Relaxed structures from a DFT study of Li on Ga's site in GaP (F-43m)

They can include metastable forms and reference structures, such as a clean host or a free molecule. Learned potentials proposed many of the starting structures, and made any amorphous part.

A periodic cell (Ga127LiP128, charge -2), relaxed in DD-r2SCAN (10.7% exact exchange):
256
Lattice="-10.8878 10.8878 10.8878 10.8878 -10.8878 10.8878 10.8878 10.8878 -10.8878" pbc="T T T"
Ga 10.937 8.187 -8.187
Ga 8.186 10.937 -8.187
P 6.809 6.81 -6.809
P 12.247 6.792 -6.792
P 9.529 9.53 -6.823
P 6.791 12.247 -6.792
Ga 5.45 5.451 -5.45
Ga 8.179 8.18 -5.461
Ga 10.895 5.439 -5.439
Ga 5.439 10.895 -5.439
P 6.808 4.086 -4.086
P 12.249 4.076 -4.075
P 4.086 6.808 -4.086
P 9.527 6.807 -4.087
P 6.806 9.528 -4.087
P 4.075 12.25 -4.075
Ga 5.437 2.727 -2.726
Ga 10.889 2.718 -2.717
Ga 16.348 2.708 -2.708
Ga 2.726 5.438 -2.726
Ga 8.168 5.448 -2.726
Ga 13.614 5.439 -2.718
Ga 5.448 8.169 -2.726
Ga 10.89 8.167 -2.729
Ga 2.717 10.889 -2.717
Ga 8.167 10.891 -2.729
Ga 5.439 13.614 -2.719
Ga 2.707 16.349 -2.708
P 1.359 1.36 -1.36
P 6.797 1.361 -1.36
P 12.251 1.358 -1.358
P 17.711 1.358 -1.358
P 4.095 4.096 -1.359
P 9.525 4.083 -1.36
P 14.974 4.081 -1.36
P 1.36 6.798 -1.36
P 6.812 6.812 -1.362
P 12.248 6.805 -1.362
P 4.082 9.526 -1.36
P 9.529 9.529 -1.364
P 6.805 12.249 -1.362
P 1.358 12.252 -1.358
P 4.08 14.975 -1.36
P 1.358 17.711 -1.358
Li -0.001 0 0
Ga 5.421 0 0
Ga 10.887 0 0.001
Ga 16.354 0 0
Ga 2.7 2.701 -0.049
Ga 8.158 2.72 -0.002
Ga 13.616 2.72 0.004
Ga -0.001 5.421 0
Ga 5.448 5.449 -0.007
Ga 10.887 5.444 0.001
Ga 2.72 8.159 -0.003
Ga 8.17 8.17 -0.001
Ga -0.001 10.888 0
Ga 5.443 10.888 0
Ga 2.72 13.617 0.003
Ga -0.001 16.354 0
P 1.359 -1.36 1.36
P 6.797 -1.361 1.361
P 12.251 -1.359 1.359
P 17.711 -1.358 1.359
P -1.36 1.36 1.36
P 4.064 1.358 1.359
P 9.523 1.358 1.359
P 14.977 1.361 1.361
P 1.358 4.065 1.359
P 6.8 4.081 1.361
P 12.249 4.083 1.361
P -1.361 6.798 1.361
P 4.08 6.801 1.361
P 9.526 6.805 1.363
P 1.358 9.524 1.359
P 6.805 9.527 1.363
P 4.082 12.25 1.361
P -1.359 12.252 1.359
P 1.36 14.978 1.361
P -1.359 17.711 1.359
Ga 5.437 -2.727 2.727
Ga 10.889 -2.718 2.718
Ga 16.348 -2.708 2.709
Ga 2.7 -0.05 2.701
Ga 8.158 -0.003 2.721
Ga 13.616 0.003 2.721
Ga -0.05 2.701 2.701
Ga 5.426 2.708 2.709
Ga 10.886 2.718 2.718
Ga 16.337 2.727 2.727
Ga -2.727 5.438 2.727
Ga 2.708 5.427 2.709
Ga 8.161 5.439 2.719
Ga 13.606 5.448 2.727
Ga -0.004 8.159 2.721
Ga 5.439 8.161 2.72
Ga 10.884 8.167 2.73
Ga -2.718 10.889 2.718
Ga 2.717 10.887 2.718
Ga 8.167 10.885 2.729
Ga 0.002 13.617 2.721
Ga 5.448 13.607 2.727
Ga -2.709 16.349 2.709
Ga 2.726 16.338 2.727
P 6.808 -4.086 4.087
P 12.249 -4.076 4.076
P 4.095 -1.359 4.096
P 9.525 -1.361 4.083
P 14.974 -1.36 4.081
P 1.358 1.358 4.065
P 6.8 1.36 4.081
P 12.249 1.361 4.083
P -1.36 4.096 4.096
P 4.077 4.078 4.078
P 9.525 4.076 4.076
P 14.967 4.086 4.087
P -4.087 6.808 4.087
P 1.36 6.801 4.081
P 6.801 6.802 4.08
P 12.247 6.807 4.087
P -1.362 9.526 4.083
P 4.075 9.526 4.076
P 9.526 9.527 4.09
P -4.076 12.25 4.076
P 1.36 12.25 4.083
P 6.806 12.248 4.087
P -1.361 14.975 4.081
P 4.086 14.967 4.087
Ga 10.895 -5.439 5.44
Ga 2.726 -2.727 5.438
Ga 8.168 -2.727 5.449
Ga 13.614 -2.719 5.44
Ga -0.001 0 5.422
Ga 5.448 -0.008 5.449
Ga 10.887 0 5.444
Ga -2.727 2.727 5.438
Ga 2.707 2.708 5.427
Ga 8.161 2.719 5.44
Ga 13.606 2.727 5.449
Ga -0.008 5.448 5.449
Ga 5.437 5.437 5.438
Ga 10.88 5.439 5.44
Ga -2.727 8.169 5.449
Ga 2.718 8.161 5.44
Ga -5.44 10.895 5.44
Ga -0.001 10.888 5.444
Ga 5.439 10.88 5.44
Ga -2.72 13.614 5.44
Ga 2.726 13.607 5.449
Ga 5.45 -5.451 5.451
Ga -5.451 5.451 5.451
Ga 8.161 8.161 5.45
P 6.809 -6.81 6.81
P 12.247 -6.792 6.792
P 4.086 -4.086 6.809
P 9.527 -4.087 6.807
P 1.36 -1.361 6.799
P 6.812 -1.362 6.813
P 12.248 -1.362 6.806
P -1.361 1.361 6.799
P 4.08 1.36 6.801
P 9.526 1.362 6.806
P -4.087 4.086 6.809
P 1.36 4.081 6.801
P 6.801 4.079 6.802
P 12.247 4.087 6.807
P -6.811 6.81 6.81
P -1.363 6.812 6.813
P 4.079 6.802 6.802
P 9.528 6.792 6.792
P -4.088 9.528 6.807
P 1.361 9.527 6.806
P 6.791 9.528 6.792
P -6.793 12.247 6.792
P -1.363 12.249 6.806
P 4.086 12.248 6.807
Ga 10.937 -8.187 8.188
Ga 8.179 -5.461 8.18
Ga 5.448 -2.727 8.169
Ga 10.89 -2.729 8.168
Ga 2.72 -0.003 8.159
Ga 8.17 -0.001 8.171
Ga -0.004 2.72 8.159
Ga 5.439 2.719 8.162
Ga 10.884 2.729 8.168
Ga -2.727 5.448 8.169
Ga 2.718 5.439 8.162
Ga 8.161 5.45 8.162
Ga -5.462 8.18 8.18
Ga -0.002 8.17 8.171
Ga 5.449 8.161 8.162
Ga 10.838 8.187 8.187
Ga 8.186 10.838 8.187
Ga -8.188 10.937 8.187
Ga -2.73 10.891 8.168
Ga 2.728 10.885 8.168
P 9.529 -6.823 9.53
P 6.806 -4.087 9.528
P 4.082 -1.361 9.526
P 9.529 -1.364 9.53
P 1.358 1.358 9.524
P 6.805 1.362 9.527
P -1.362 4.083 9.526
P 4.075 4.076 9.526
P 9.526 4.09 9.527
P -4.088 6.807 9.528
P 1.361 6.805 9.527
P 6.791 6.792 9.529
P -6.824 9.53 9.53
P -1.365 9.529 9.53
P 4.089 9.527 9.527
P 9.527 9.528 9.528
Ga 8.186 8.187 10.839
Ga 8.187 -8.187 10.938
Ga 5.439 -5.439 10.896
Ga 2.717 -2.718 10.89
Ga 8.167 -2.729 10.891
Ga -0.001 0 10.888
Ga 5.443 0 10.888
Ga -2.718 2.718 10.89
Ga 2.717 2.718 10.887
Ga 8.167 2.729 10.885
Ga -5.44 5.439 10.896
Ga -0.001 5.444 10.888
Ga 5.439 5.439 10.881
Ga -8.188 8.187 10.938
Ga -2.73 8.167 10.891
Ga 2.728 8.167 10.885
P 6.791 -6.792 12.248
P 6.805 -1.362 12.249
P 6.806 4.087 12.248
P -6.793 6.792 12.248
P -1.363 6.805 12.249
P 4.086 6.807 12.248
P 4.075 -4.076 12.25
P 1.358 -1.359 12.252
P -1.359 1.358 12.252
P 4.082 1.361 12.25
P -4.076 4.076 12.25
P 1.36 4.083 12.25
Ga 5.439 -2.719 13.615
Ga 2.72 0.003 13.617
Ga 0.002 2.72 13.617
Ga 5.448 2.727 13.607
Ga -2.72 5.439 13.615
Ga 2.726 5.448 13.607
P 4.08 -1.36 14.975
P 1.36 1.361 14.978
P -1.361 4.081 14.975
P 4.086 4.086 14.968
Ga 2.708 -2.708 16.349
Ga -2.709 2.708 16.349
Ga 2.726 2.727 16.338
Ga -0.001 0 16.355
P 1.358 -1.358 17.712
P -1.359 1.358 17.712

A periodic cell (Ga127LiP128, charge -1, net moment 1 μB), relaxed in r2SCAN:
256
Lattice="-10.9039 10.9039 10.9039 10.9039 -10.9039 10.9039 10.9039 10.9039 -10.9039" pbc="T T T"
Ga 10.899 8.189 -8.188
P 6.816 6.818 -6.818
P 12.264 6.809 -6.808
P 9.531 9.548 -6.821
P 6.796 12.267 -6.796
Ga 5.455 5.456 -5.456
Ga 8.181 8.186 -5.459
Ga 10.9 5.449 -5.448
Ga 5.442 10.908 -5.443
P 6.818 4.092 -4.092
P 12.268 4.086 -4.085
P 4.091 6.818 -4.091
P 9.54 6.817 -4.09
P 6.813 9.542 -4.089
P 4.08 12.267 -4.08
Ga 5.448 2.731 -2.731
Ga 10.902 2.723 -2.723
Ga 16.372 2.712 -2.712
Ga 2.73 5.449 -2.729
Ga 13.632 5.449 -2.723
Ga 8.178 5.454 -2.727
Ga 5.454 8.18 -2.727
Ga 10.905 8.178 -2.728
Ga 2.721 10.904 -2.721
Ga 8.179 10.905 -2.73
Ga 5.449 13.631 -2.724
P 1.386 1.353 -1.353
P 6.81 1.364 -1.364
P 12.269 1.362 -1.362
P 17.741 1.355 -1.355
P 4.107 4.107 -1.363
P 9.54 4.089 -1.362
P 14.998 4.086 -1.362
P 1.362 6.809 -1.362
P 6.823 6.823 -1.363
P 12.267 6.814 -1.362
P 4.088 9.54 -1.361
P 9.543 9.543 -1.364
P 1.36 12.268 -1.36
P 6.815 12.266 -1.363
P 4.086 14.994 -1.363
Ga 5.437 0.001 -0.001
Ga 10.904 0 0
Ga 16.372 -0.002 0.002
Ga 2.714 2.722 -0.048
Ga 8.172 2.725 -0.001
Ga 13.634 2.724 0.003
Ga 0.002 5.435 0.002
Ga 5.46 5.461 -0.004
Ga 10.903 5.451 0.002
Ga 2.724 8.172 -0.002
Ga 8.182 8.182 0
Ga -0.001 10.904 0
Ga 5.452 10.902 0
Ga 2.725 13.632 0.002
P 1.407 -1.407 1.408
P 6.812 -1.362 1.362
P 12.269 -1.362 1.362
P 17.734 -1.362 1.362
P -1.354 1.353 1.387
P 4.082 1.372 1.356
P 9.539 1.36 1.361
P 14.998 1.363 1.363
P 1.362 4.073 1.362
P 6.814 4.09 1.362
P 12.268 4.088 1.363
P -1.363 6.809 1.363
P 4.087 6.812 1.363
P 9.541 6.816 1.364
P 1.361 9.538 1.362
P 6.815 9.541 1.365
P -1.361 12.268 1.361
P 4.089 12.266 1.364
P 1.361 14.995 1.362
Ga 5.447 -2.724 2.724
Ga 10.905 -2.724 2.724
Ga 16.367 -2.715 2.715
Ga 2.715 0.004 2.716
Ga 8.175 -0.002 2.726
Ga 13.635 0.002 2.725
Ga 19.085 0.049 2.715
Ga -0.049 2.722 2.715
Ga 5.444 2.723 2.719
Ga 10.903 2.721 2.722
Ga 16.358 2.73 2.731
Ga -2.73 5.449 2.731
Ga 2.714 5.44 2.715
Ga 8.176 5.45 2.724
Ga 13.627 5.455 2.73
Ga -0.003 8.172 2.725
Ga 5.448 8.174 2.724
Ga 10.901 8.179 2.732
Ga -2.721 10.904 2.722
Ga 2.723 10.902 2.724
Ga 8.179 10.901 2.731
Ga 0.001 13.632 2.726
Ga 5.455 13.627 2.729
Ga 2.723 16.36 2.724
P 6.815 -4.091 4.091
P 12.267 -4.086 4.086
P 4.095 -1.361 4.096
P 9.541 -1.364 4.09
P 14.995 -1.363 4.088
P 1.355 1.372 4.083
P 6.813 1.363 4.087
P 12.267 1.362 4.089
P -1.364 4.107 4.108
P 4.085 4.087 4.086
P 9.54 4.08 4.081
P 14.989 4.091 4.092
P -4.092 6.818 4.092
P 1.362 6.812 4.088
P 6.812 6.812 4.086
P 12.266 6.816 4.092
P -1.362 9.54 4.089
P 4.085 9.54 4.086
P 9.541 9.541 4.095
P -4.081 12.267 4.081
P 1.363 12.266 4.09
P 6.818 12.266 4.095
P -1.364 14.994 4.087
P 4.09 14.992 4.091
Ga 2.723 -2.724 5.448
Ga 13.633 -2.724 5.449
Ga -0.002 0.001 5.438
Ga -2.732 2.731 5.449
Ga 2.718 2.723 5.445
Ga 5.447 5.449 5.448
Ga 10.899 5.444 5.443
Ga 2.723 8.174 5.449
Ga -5.444 10.908 5.443
Ga 5.456 -5.456 5.457
Ga 10.909 -5.451 5.452
Ga 8.18 -2.729 5.456
Ga 5.455 0.003 5.456
Ga 10.905 0 5.453
Ga 8.176 2.725 5.45
Ga 13.627 2.727 5.455
Ga -5.457 5.456 5.456
Ga -0.005 5.461 5.46
Ga -2.728 8.18 5.455
Ga 8.174 8.173 5.455
Ga -0.001 10.902 5.453
Ga 5.451 10.898 5.452
Ga -2.725 13.631 5.45
Ga 2.728 13.627 5.456
P 6.82 -6.821 6.821
P 12.267 -6.81 6.811
P 4.09 -4.091 6.816
P 9.541 -4.095 6.819
P 1.361 -1.362 6.813
P 6.817 -1.365 6.818
P 12.266 -1.365 6.816
P -1.365 1.364 6.811
P 4.086 1.363 6.814
P 9.541 1.363 6.816
P -4.093 4.092 6.819
P 1.361 4.09 6.815
P 6.811 4.085 6.812
P 12.265 4.089 6.814
P -6.819 6.818 6.817
P -1.364 6.823 6.824
P 4.085 6.812 6.813
P 9.54 6.796 6.797
P -4.09 9.542 6.814
P 1.364 9.541 6.816
P 6.81 9.54 6.811
P -6.797 12.267 6.797
P -1.364 12.266 6.816
P 4.094 12.266 6.819
Ga 10.949 -8.205 8.205
Ga 8.191 -5.469 8.192
Ga 5.455 -2.729 8.181
Ga 10.906 -2.731 8.18
Ga 2.725 -0.002 8.176
Ga 8.18 0.001 8.181
Ga -0.002 2.725 8.173
Ga 5.449 2.725 8.177
Ga 10.902 2.731 8.18
Ga 2.724 5.45 8.177
Ga -2.728 5.454 8.179
Ga 8.172 5.456 8.173
Ga 13.622 5.459 8.182
Ga -5.46 8.186 8.182
Ga 0 8.182 8.183
Ga 5.454 8.173 8.175
Ga 10.855 8.19 8.183
Ga -2.731 10.905 8.18
Ga 2.73 10.901 8.18
Ga 8.204 10.857 8.205
P 9.548 -6.838 9.549
P 6.818 -4.095 9.542
P 4.089 -1.364 9.542
P 9.541 -1.366 9.542
P 1.36 1.36 9.54
P 6.815 1.363 9.542
P -1.363 4.089 9.541
P 4.08 4.08 9.541
P 9.539 4.093 9.54
P -4.091 6.817 9.541
P 1.363 6.816 9.542
P 6.796 6.796 9.541
P 12.259 6.821 9.532
P -6.822 9.548 9.532
P -1.365 9.543 9.544
P 4.094 9.541 9.542
P 9.55 9.517 9.551
Li 10.882 -10.883 10.883
Ga 5.451 -5.451 10.91
Ga 2.723 -2.724 10.906
Ga 8.179 -2.731 10.907
Ga -0.001 0 10.904
Ga 5.452 0 10.906
Ga -2.724 2.723 10.903
Ga 2.721 2.721 10.904
Ga 8.179 2.731 10.903
Ga -5.449 5.449 10.901
Ga 5.442 5.444 10.9
Ga 0.001 5.451 10.904
Ga 10.902 5.466 10.903
Ga -8.189 8.189 10.9
Ga -2.729 8.178 10.906
Ga 2.731 8.179 10.902
Ga 8.182 8.19 10.856
Ga 8.204 -8.205 10.95
P 6.81 -6.81 12.268
P 4.085 -4.086 12.268
P 1.361 -1.362 12.27
P 6.815 -1.364 12.267
P -1.363 1.362 12.27
P 4.088 1.362 12.268
P -4.086 4.086 12.269
P 1.362 4.088 12.269
P 6.813 4.089 12.266
P -6.809 6.809 12.265
P -1.363 6.814 12.268
P 4.091 6.816 12.267
P 9.531 6.821 12.26
Ga 5.448 -2.724 13.634
Ga 2.724 0.002 13.636
Ga 0.002 2.724 13.635
Ga 5.454 2.727 13.628
Ga -2.724 5.449 13.633
Ga 2.729 5.455 13.628
Ga 8.181 5.459 13.623
P 4.087 -1.363 14.996
P 1.362 1.363 14.999
P -1.363 4.086 14.999
P 4.091 4.091 14.99
Ga 2.714 -2.715 16.368
Ga 0.001 -0.002 16.373
Ga -2.713 2.712 16.373
Ga 2.73 2.73 16.359
P 1.362 -1.362 17.735
P -1.356 1.355 17.742
Ga 2.714 0.049 19.086

A periodic cell (Ga127LiP128, charge -2), relaxed in r2SCAN:
256
Lattice="-10.9039 10.9039 10.9039 10.9039 -10.9039 10.9039 10.9039 10.9039 -10.9039" pbc="T T T"
Ga 10.954 8.199 -8.198
Ga 8.198 10.954 -8.198
P 6.82 6.82 -6.82
P 12.265 6.802 -6.801
P 9.543 9.544 -6.834
P 6.801 12.265 -6.801
Ga 5.458 5.459 -5.458
Ga 8.191 8.192 -5.469
Ga 10.911 5.447 -5.446
Ga 5.446 10.912 -5.446
P 6.818 4.092 -4.092
P 12.267 4.081 -4.081
P 4.092 6.818 -4.092
P 9.541 6.817 -4.093
P 6.816 9.542 -4.093
P 4.081 12.268 -4.081
Ga 5.446 2.731 -2.73
Ga 10.905 2.721 -2.721
Ga 16.373 2.712 -2.711
Ga 2.73 5.446 -2.73
Ga 13.634 5.447 -2.722
Ga 8.181 5.456 -2.73
Ga 5.456 8.181 -2.73
Ga 10.906 8.179 -2.733
Ga 2.721 10.905 -2.721
Ga 8.179 10.907 -2.733
Ga 5.447 13.635 -2.722
Ga 2.711 16.373 -2.711
P 1.361 1.361 -1.361
P 6.807 1.363 -1.362
P 12.269 1.36 -1.36
P 17.737 1.36 -1.36
P 4.101 4.102 -1.361
P 9.539 4.089 -1.363
P 14.997 4.087 -1.361
P 1.362 6.808 -1.362
P 6.822 6.822 -1.364
P 12.266 6.815 -1.364
P 4.088 9.54 -1.363
P 9.543 9.543 -1.366
P 1.36 12.27 -1.36
P 6.815 12.267 -1.364
P 4.086 14.997 -1.361
P 1.359 17.738 -1.359
Li 0 0 0
Ga 5.428 0 0
Ga 10.903 0 0
Ga 16.378 0 0
Ga 2.705 2.705 -0.05
Ga 8.17 2.724 -0.003
Ga 13.636 2.724 0.004
Ga -0.001 5.429 0
Ga 5.456 5.457 -0.007
Ga 10.903 5.452 0
Ga 2.724 8.171 -0.003
Ga 8.182 8.182 -0.001
Ga -0.001 10.904 0
Ga 5.451 10.904 0
Ga 2.724 13.637 0.004
Ga -0.001 16.379 0
P 1.36 -1.361 1.361
P 6.807 -1.363 1.363
P 12.269 -1.36 1.361
P 17.737 -1.36 1.36
P -1.362 1.361 1.361
P 4.069 1.36 1.36
P 9.537 1.36 1.361
P 14.999 1.363 1.363
P 1.359 4.07 1.36
P 6.81 4.087 1.362
P 12.267 4.089 1.363
P -1.363 6.808 1.363
P 4.086 6.811 1.362
P 9.54 6.815 1.365
P 1.36 9.538 1.361
P 6.815 9.541 1.365
P -1.361 12.27 1.361
P 4.088 12.268 1.363
P 1.362 15 1.363
P -1.361 17.738 1.36
Ga 5.446 -2.731 2.731
Ga 10.905 -2.722 2.722
Ga 16.373 -2.712 2.712
Ga 2.705 -0.05 2.706
Ga 8.17 -0.003 2.725
Ga 13.636 0.003 2.725
Ga -0.051 2.705 2.706
Ga 5.434 2.712 2.712
Ga 10.902 2.721 2.722
Ga 16.361 2.731 2.731
Ga -2.731 5.446 2.731
Ga 2.711 5.435 2.712
Ga 8.172 5.447 2.723
Ga 13.626 5.456 2.731
Ga -0.004 8.171 2.725
Ga 5.447 8.173 2.723
Ga 10.9 8.179 2.734
Ga -2.722 10.905 2.722
Ga 2.721 10.902 2.722
Ga 8.179 10.901 2.734
Ga 0.002 13.637 2.725
Ga 5.456 13.627 2.731
Ga -2.712 16.373 2.712
Ga 2.73 16.361 2.731
P 6.818 -4.092 4.093
P 12.267 -4.081 4.082
P 4.101 -1.361 4.102
P 9.539 -1.363 4.089
P 14.997 -1.362 4.087
P 1.359 1.36 4.07
P 6.81 1.362 4.087
P 12.267 1.363 4.089
P -1.362 4.102 4.102
P 4.083 4.084 4.084
P 9.539 4.081 4.082
P 14.989 4.092 4.093
P -4.093 6.818 4.093
P 1.361 6.81 4.087
P 6.811 6.812 4.086
P 12.265 6.817 4.094
P -1.364 9.54 4.089
P 4.081 9.54 4.082
P 9.54 9.541 4.097
P -4.082 12.268 4.082
P 1.362 12.268 4.089
P 6.816 12.266 4.094
P -1.363 14.997 4.087
P 4.092 14.989 4.093
Ga 10.911 -5.447 5.447
Ga 2.73 -2.731 5.447
Ga 13.634 -2.723 5.448
Ga -0.001 0 5.429
Ga -2.731 2.731 5.447
Ga 2.711 2.712 5.435
Ga 8.172 2.723 5.448
Ga 5.444 5.445 5.445
Ga 10.896 5.447 5.447
Ga 2.722 8.173 5.448
Ga -5.448 10.911 5.447
Ga 5.446 10.896 5.447
Ga -2.723 13.635 5.448
Ga 5.458 -5.459 5.459
Ga 8.181 -2.731 5.457
Ga 5.456 -0.008 5.457
Ga 10.903 0 5.452
Ga 13.626 2.731 5.457
Ga -5.459 5.459 5.459
Ga -0.008 5.457 5.457
Ga -2.731 8.181 5.457
Ga 8.172 8.173 5.458
Ga -0.001 10.904 5.452
Ga 2.73 13.627 5.457
P 6.82 -6.82 6.821
P 12.265 -6.802 6.802
P 4.092 -4.092 6.819
P 9.541 -4.093 6.817
P 1.362 -1.363 6.808
P 6.822 -1.364 6.823
P 12.266 -1.364 6.816
P -1.363 1.363 6.808
P 4.086 1.362 6.811
P 9.54 1.364 6.816
P -4.093 4.092 6.819
P 1.361 4.087 6.811
P 6.811 4.085 6.812
P 12.265 4.093 6.818
P -6.821 6.82 6.821
P -1.365 6.822 6.823
P 4.085 6.812 6.812
P 9.542 6.802 6.802
P -4.094 9.542 6.817
P 1.363 9.541 6.816
P 6.801 9.542 6.802
P -6.802 12.265 6.802
P -1.365 12.267 6.816
P 4.093 12.266 6.817
Ga 10.954 -8.199 8.199
Ga 8.191 -5.469 8.192
Ga 5.456 -2.731 8.182
Ga 10.906 -2.733 8.18
Ga 2.724 -0.003 8.171
Ga 8.182 -0.001 8.183
Ga -0.004 2.724 8.171
Ga 5.447 2.723 8.174
Ga 10.9 2.733 8.18
Ga 2.722 5.447 8.174
Ga -2.731 5.456 8.182
Ga 8.172 5.458 8.173
Ga -5.47 8.192 8.193
Ga -0.002 8.182 8.183
Ga 5.457 8.173 8.173
Ga 10.853 8.199 8.199
Ga -2.734 10.907 8.18
Ga 2.733 10.901 8.18
Ga 8.198 10.853 8.199
Ga -8.199 10.954 8.199
P 9.543 -6.834 9.544
P 6.816 -4.093 9.542
P 4.088 -1.363 9.54
P 9.543 -1.366 9.544
P 1.36 1.36 9.538
P 6.815 1.364 9.541
P -1.364 4.089 9.54
P 4.081 4.081 9.54
P 9.54 4.096 9.541
P -4.094 6.817 9.542
P 1.363 6.815 9.541
P 6.801 6.802 9.543
P -6.835 9.544 9.544
P -1.367 9.543 9.544
P 4.095 9.541 9.541
P 9.542 9.543 9.543
Ga 5.446 -5.447 10.912
Ga 2.721 -2.722 10.906
Ga 8.179 -2.733 10.907
Ga -0.001 0 10.904
Ga 5.451 0 10.904
Ga -2.722 2.721 10.906
Ga 2.721 2.721 10.903
Ga 8.179 2.733 10.901
Ga -5.448 5.447 10.912
Ga 5.446 5.447 10.897
Ga -0.001 5.452 10.904
Ga -2.734 8.179 10.907
Ga 2.733 8.179 10.901
Ga 8.198 8.199 10.854
Ga 8.198 -8.199 10.955
Ga -8.199 8.199 10.955
P 6.801 -6.802 12.266
P 4.081 -4.081 12.268
P 1.36 -1.36 12.27
P 6.815 -1.364 12.267
P -1.361 1.36 12.27
P 4.088 1.363 12.268
P -4.082 4.081 12.268
P 1.362 4.089 12.268
P 6.816 4.093 12.266
P -6.802 6.802 12.266
P -1.365 6.815 12.267
P 4.093 6.817 12.266
Ga 5.447 -2.723 13.635
Ga 2.724 0.003 13.637
Ga 0.003 2.724 13.637
Ga 5.456 2.731 13.627
Ga -2.723 5.447 13.635
Ga 2.73 5.456 13.627
P 4.086 -1.362 14.998
P 1.362 1.363 15
P -1.362 4.087 14.998
P 4.092 4.092 14.99
Ga 2.711 -2.712 16.374
Ga -0.001 0 16.379
Ga -2.712 2.712 16.374
Ga 2.73 2.731 16.362
P 1.359 -1.36 17.738
P -1.361 1.36 17.738
